Relaxed surfaces of W3Te2Se4 (Cmcm)

Miller indices refer to the conventional cell with roughly a = 10.2 Å, b = 5.9 Å, c = 13.6 Å. A slab's termination, or an adsorbate's site, needn't be the most stable one. Unless it was free, the lattice is the bulk crystal's, which may come from another functional.

A (001) slab (8 Se, 4 Te and 6 W atoms), relaxed in r2SCAN+rVV10:
18
Lattice="5.8578 0 0 2.9316 5.0715 0 0 0 25.1305" pbc="T T F"
Te 3.448 4.176 7.358
Se 3.449 0.794 7.492
Se 6.376 2.482 7.492
W 5.354 0.873 9.16
W 2.426 2.405 9.153
W 5.493 4.175 9.153
Se 3.443 0.794 10.823
Se 6.379 2.488 10.823
Te 3.452 4.17 10.95
Te 5.338 0.902 14.18
Se 2.41 2.584 14.307
Se 5.347 4.278 14.307
W 3.296 0.897 15.977
W 6.364 2.666 15.977
W 3.435 4.198 15.971
Se 2.413 2.589 17.638
Se 5.34 4.278 17.638
Te 5.341 0.895 17.772
